Relaxed crystal structures

Ag2MgGeS4 (Pmn21), relaxed in r2SCAN+rVV10:
{"group": "Pmn2_1", "cell": {"a": 7.637, "b": 7.037, "c": 6.559}, "sites": [["Ag", "4b", 0.2601, 0.3242, 0], ["Mg", "2a", 0, 0.8536, -0.0239], ["Ge", "2a", 0, 0.1727, 0.4834], ["S", "2a", 0, 0.1664, 0.8214], ["S", "2a", 0, 0.8837, 0.3497], ["S", "4b", 0.2373, 0.3316, 0.3809]]}
